Relaxed point defects in Na2SrMnV2O8 (P21/c)

Each is one defect in a periodic cell, named by the atoms that it adds and removes. Nearby atoms may have rearranged, and its site needn't be the most stable one. Unless it was free, the lattice is the bulk crystal's, which may come from another functional.

One interstitial Si atom (Mn8Na16O64SiSr8V16, net moment 44 μB), relaxed in r2SCAN+U with the lattice free:
113
Lattice="-0.0047 -5.5661 -9.6281 0.0205 0.0567 -19.289 13.6777 -11.124 -9.6048" pbc="T T T"
O 12.538 -15.567 -34.049
V 8.658 -11.294 -31.907
O 12.638 -13.744 -31.787
V 11.784 -13.749 -30.289
O 8.526 -10.912 -30.224
O 11.914 -12.144 -29.642
O 12.508 -14.875 -29.219
Mn 6.894 -11.003 -28.888
Mn 13.573 -11.264 -28.706
Sr 10.303 -10.697 -28.406
O 7.881 -9.273 -27.909
O 8.151 -12.116 -27.653
O 10.305 -13.851 -27.48
Na 5.751 -8.138 -27.505
O 3.482 -8.05 -27.233
V 8.772 -8.055 -27.079
Na 12.516 -13.86 -27.009
O 12.677 -11.368 -26.845
O 10.245 -10.797 -25.766
Na 1.148 -5.182 -25.82
O 3.357 -5.531 -25.462
V 11.818 -11.241 -25.358
Na 8.03 -11.086 -25.446
O 5.707 -9.334 -25.445
O 8.546 -8.14 -25.36
O 5.843 -6.525 -24.953
Sr 3.487 -8.057 -24.734
O 11.977 -12.796 -24.586
O 12.444 -15.606 -24.274
Mn 6.843 -8.316 -24.042
Mn 13.678 -13.88 -23.936
O 1.159 -6.406 -23.735
Sr 10.347 -8.577 -23.634
O 1.794 -3.634 -23.328
O 7.845 -10.033 -23.123
O 10.355 -11.077 -22.74
O 5.034 -8.419 -22.739
V 1.874 -5.223 -22.691
O 7.77 -7.161 -22.587
Na 5.626 -5.843 -22.528
V 8.75 -11.273 -22.321
Na 12.573 -11.26 -22.293
O 3.387 -5.839 -22.222
O 13.421 -13.833 -21.772
O 0.964 -5.255 -21.237
Na 1.162 -2.805 -21.064
V 4.802 -8.667 -21.049
O 10.197 -8.649 -20.976
Na 7.892 -8.596 -20.756
V 11.945 -13.755 -20.652
O 8.498 -11.2 -20.612
O 5.572 -4.506 -20.561
O 3.407 -2.748 -20.596
O 5.562 -7.401 -20.182
O 11.995 -12.11 -20.013
O 12.691 -15.025 -19.5
Sr 3.43 -5.999 -19.486
O 1.199 -1.711 -18.951
Sr 10.29 -10.707 -18.864
O 7.813 -9.305 -18.469
O 1.682 -4.5 -18.488
O 10.346 -13.839 -17.92
O 8.148 -12.152 -17.933
O 5.303 -5.551 -17.913
V 1.874 -2.894 -17.89
Na 5.553 -8.281 -17.849
Na 12.605 -13.651 -17.52
V 8.667 -8.121 -17.548
O 3.372 -7.87 -17.506
O 12.692 -11.041 -17.269
O 1.057 -2.832 -16.38
Na 1.185 -5.387 -16.202
V 5.046 -5.299 -16.229
O 10.23 -10.745 -16.131
O 8.334 -8.31 -15.869
V 11.823 -11.184 -15.792
Na 8.011 -11.128 -15.796
O 3.421 -5.274 -15.817
O 5.484 -9.383 -15.708
O 12.002 -12.814 -15.268
O 5.824 -6.519 -15.294
Sr 3.42 -7.84 -14.896
Mn 6.803 -8.373 -14.425
Sr 10.153 -8.787 -14.193
O 1.796 -3.829 -13.812
O 7.921 -10.096 -13.574
O 10.209 -11.588 -13.16
O 8.168 -7.232 -13.242
O 5.227 -8.316 -13.059
Na 5.7 -5.782 -12.97
V 1.869 -5.378 -13.027
O 3.438 -5.875 -12.702
Na 12.372 -11.103 -12.465
Na 1.973 -2.116 -12.429
O 10.512 -8.847 -11.71
O 1.011 -5.405 -11.493
V 4.991 -8.563 -11.365
Na 8.239 -8.424 -11.108
O 5.583 -4.555 -10.95
O 3.137 -3.187 -10.967
V 0.968 -3.514 -10.556
O 5.909 -7.387 -10.489
Sr 3.374 -5.929 -9.952
Mn 0.012 0 -9.666
Mn 6.858 -5.594 -9.624
O 1.138 -1.842 -9.253
O 1.704 -4.34 -8.766
O 5.235 -5.571 -8.251
Si 1.872 -2.815 -8.109
O 1.038 -2.784 -6.714
V 4.953 -5.379 -6.551
Mn 0.019 -2.707 -4.859
O 1.168 -0.959 -4.45
